Relaxed structures: Pm-3m Mg3NF3(100) on Pm-3m SrTiO3(100)

4 cells of Mg3NF3(100) on 5 of SrTiO3(100), with [001] along [012]; the film is strained by +4.3% and +4.3% in the plane and −1.9% along its normal. The learned potential PET-MAD placed the film on the substrate, for up to three pairs of terminations. DFT then relaxed up to 6 Å on each side of the interface, with the rest of the substrate held and the rest of the film rigid, and the same atoms of each slab alone.

The interface (F60Mg60N20O75Sr25Ti25), relaxed in r2SCAN+rVV10:
265
Lattice="3.902 7.804 0 -7.804 3.902 0 0 0 51.84" pbc="T T F"
O -1.954 1.948 6.691
O -5.856 5.85 6.691
O -1.954 5.85 6.691
O 1.948 5.85 6.691
O -1.954 9.752 6.691
Sr -7.8 3.904 6.9
Sr -3.898 3.904 6.9
Sr 0.004 3.904 6.9
Sr -3.898 7.806 6.9
Sr 0.004 7.806 6.9
O -0.001 1.949 8.637
Ti -1.95 1.952 8.591
O -5.854 3.9 8.636
O -1.952 3.9 8.636
O 1.95 3.9 8.636
Ti -5.852 5.854 8.591
O -3.903 5.851 8.637
Ti -1.95 5.854 8.591
O -0.001 5.851 8.637
Ti 1.952 5.854 8.591
O -1.952 7.802 8.636
O 1.95 7.802 8.636
O -3.903 9.753 8.637
Ti -1.95 9.756 8.591
O -0.001 9.753 8.637
O -1.952 1.949 10.602
Sr -7.802 3.903 10.645
Sr -3.9 3.903 10.645
Sr 0.002 3.903 10.645
O -5.854 5.851 10.602
O -1.952 5.851 10.602
O 1.95 5.851 10.602
Sr -3.9 7.805 10.645
Sr 0.002 7.805 10.645
O -1.952 9.753 10.602
O -3.902 1.951 12.537
Ti -1.951 1.951 12.537
O 0 1.951 12.537
O -5.853 3.902 12.537
O -1.951 3.902 12.537
O 1.951 3.902 12.537
Ti -5.853 5.853 12.537
O -3.902 5.853 12.537
Ti -1.951 5.853 12.537
O 0 5.853 12.537
Ti 1.951 5.853 12.537
O -1.951 7.804 12.537
O 1.951 7.804 12.537
O -3.902 9.755 12.537
Ti -1.951 9.755 12.537
Sr 0 0 14.489
O -1.951 1.951 14.489
Sr -3.902 3.902 14.489
Sr 0 3.902 14.489
O -5.853 5.853 14.489
O -1.951 5.853 14.489
O 1.951 5.853 14.489
Sr -3.902 7.804 14.489
Sr 0 7.804 14.489
O -1.951 9.755 14.489
O -3.902 1.951 16.439
Ti -1.951 1.951 16.439
O 0 1.951 16.439
O -5.853 3.902 16.439
O -1.951 3.902 16.439
O 1.951 3.902 16.439
Ti -5.853 5.853 16.439
O -3.902 5.853 16.439
Ti -1.951 5.853 16.439
O 0 5.853 16.439
Ti 1.951 5.853 16.439
O -1.951 7.804 16.439
O 1.951 7.804 16.439
O -3.902 9.755 16.439
Ti -1.951 9.755 16.439
Sr 0 0 18.39
O -1.951 1.951 18.39
Sr -3.902 3.902 18.39
Sr 0 3.902 18.39
O -5.853 5.853 18.39
O -1.951 5.853 18.39
O 1.951 5.853 18.39
Sr -3.902 7.804 18.39
Sr 0 7.804 18.39
O -1.951 9.755 18.39
Ti -1.939 1.944 20.334
O -5.865 3.876 20.317
O -3.902 5.845 20.275
Ti -5.825 5.864 20.34
Ti -1.958 5.864 20.331
Ti 1.961 5.88 20.335
O -1.949 7.819 20.335
O 1.949 7.801 20.276
O -3.887 9.744 20.332
Ti -1.942 9.766 20.283
O -0.024 9.757 20.328
O -0.011 1.946 20.367
O -1.955 3.905 20.363
O 0.005 5.851 20.362
O -5.852 7.792 20.372
O -2.067 1.881 22.263
Sr -7.747 3.9 22.345
Sr -3.884 3.88 22.334
Sr 0.021 3.914 22.278
O -5.787 5.72 22.259
O -2.029 5.942 22.262
O 2.038 5.93 22.265
Sr -0.031 7.811 22.359
Sr -3.872 7.856 22.38
O -1.96 9.77 22.416
O -0.004 1.958 23.994
O -1.942 3.887 24.017
O 1.915 3.884 23.981
O -0.025 5.832 24.013
Ti -1.786 1.914 24.136
Ti -1.945 5.73 24.14
O -3.907 5.847 24.147
Ti 1.879 5.933 24.15
Ti -5.753 5.989 24.146
O 1.926 7.812 24.153
Ti -1.901 9.787 24.243
O -3.932 2.189 24.435
O -1.76 7.795 24.43
O -4.012 9.54 24.446
O -6.117 3.9 24.456
F -1.539 2.025 26.175
F -1.897 5.435 26.184
F 1.502 5.78 26.181
F -5.942 6.282 26.174
Mg -3.322 2.777 26.463
Mg -6.674 4.488 26.459
Mg -1.162 7.233 26.461
Mg -4.506 8.955 26.472
F -4.893 3.791 26.736
F -2.929 7.95 26.739
F -0.149 8.811 26.729
F -3.779 10.719 26.743
F -0.011 3.912 28.316
Mg -1.013 1.978 28.437
Mg -1.944 4.917 28.431
Mg 0.988 5.842 28.427
Mg -5.885 6.809 28.436
N -2.91 2.976 28.542
N -6.879 4.911 28.544
F -3.913 5.864 28.543
N -0.948 6.815 28.542
F 1.94 7.815 28.536
N -4.917 8.749 28.547
Mg -4.871 3.927 28.682
Mg -2.958 7.797 28.684
Mg 0.004 8.772 28.679
F -1.96 9.767 28.742
Mg -3.93 10.758 28.686
F -0.979 1.998 30.609
Mg -2.855 2.978 30.618
F -1.925 4.881 30.608
Mg -6.88 4.97 30.619
F 0.956 5.826 30.609
F -5.902 6.845 30.61
Mg -0.945 6.756 30.618
Mg -4.976 8.749 30.62
F -4.876 3.961 30.652
F -2.946 7.765 30.653
F 0.039 8.78 30.65
F -3.962 10.752 30.653
Mg -0.986 1.961 32.684
N -2.937 2.937 32.684
Mg -4.888 3.912 32.684
F -0.01 3.912 32.684
N -6.839 4.888 32.684
Mg -1.961 4.888 32.684
F -3.912 5.863 32.684
Mg 0.965 5.863 32.684
Mg -5.863 6.839 32.684
N -0.986 6.839 32.684
Mg -2.937 7.814 32.684
F 1.941 7.814 32.684
N -4.888 8.79 32.684
Mg -0.01 8.79 32.684
F -1.961 9.765 32.684
Mg -3.912 10.741 32.684
F -0.986 1.961 34.736
Mg -2.937 2.937 34.736
F -4.888 3.912 34.736
Mg -6.839 4.888 34.736
F -1.961 4.888 34.736
F 0.965 5.863 34.736
F -5.863 6.839 34.736
Mg -0.986 6.839 34.736
F -2.937 7.814 34.736
Mg -4.888 8.79 34.736
F -0.01 8.79 34.736
F -3.912 10.741 34.736
Mg -0.986 1.961 36.788
N -2.937 2.937 36.788
Mg -4.888 3.912 36.788
F -0.01 3.912 36.788
N -6.839 4.888 36.788
Mg -1.961 4.888 36.788
F -3.912 5.863 36.788
Mg 0.965 5.863 36.788
Mg -5.863 6.839 36.788
N -0.986 6.839 36.788
Mg -2.937 7.814 36.788
F 1.941 7.814 36.788
N -4.888 8.79 36.788
Mg -0.01 8.79 36.788
F -1.961 9.765 36.788
Mg -3.912 10.741 36.788
F -0.986 1.961 38.84
Mg -2.937 2.937 38.84
F -4.888 3.912 38.84
Mg -6.839 4.888 38.84
F -1.961 4.888 38.84
F 0.965 5.863 38.84
F -5.863 6.839 38.84
Mg -0.986 6.839 38.84
F -2.937 7.814 38.84
Mg -4.888 8.79 38.84
F -0.01 8.79 38.84
F -3.912 10.741 38.84
Mg -0.988 1.959 40.901
N -2.938 2.936 40.895
Mg -4.89 3.91 40.901
F -0.011 3.913 40.89
N -6.84 4.887 40.895
Mg -1.962 4.886 40.901
F -3.913 5.864 40.89
Mg 0.963 5.861 40.901
Mg -5.864 6.837 40.901
N -0.987 6.838 40.895
Mg -2.939 7.812 40.901
F 1.94 7.815 40.89
N -4.889 8.789 40.895
Mg -0.011 8.787 40.901
F -1.962 9.766 40.89
Mg -3.913 10.739 40.901
F -0.987 1.958 42.956
Mg -2.945 2.936 42.964
F -4.889 3.909 42.956
Mg -6.847 4.887 42.964
F -1.966 4.889 42.957
F 0.964 5.86 42.956
F -5.868 6.84 42.957
Mg -0.994 6.838 42.964
F -2.938 7.811 42.956
Mg -4.896 8.789 42.964
F -0.015 8.791 42.957
F -3.917 10.742 42.957
Mg -0.992 1.96 45.037
N -2.944 2.935 45.028
Mg -4.894 3.911 45.037
N -6.846 4.886 45.028
Mg -1.968 4.886 45.037
Mg 0.959 5.862 45.037
Mg -5.87 6.837 45.037
N -0.993 6.837 45.028
Mg -2.943 7.813 45.037
N -4.894 8.788 45.028
Mg -0.017 8.788 45.037
Mg -3.919 10.739 45.037
F -0.014 3.912 45.187
F -3.916 5.863 45.187
F 1.937 7.814 45.187
F -1.965 9.765 45.187
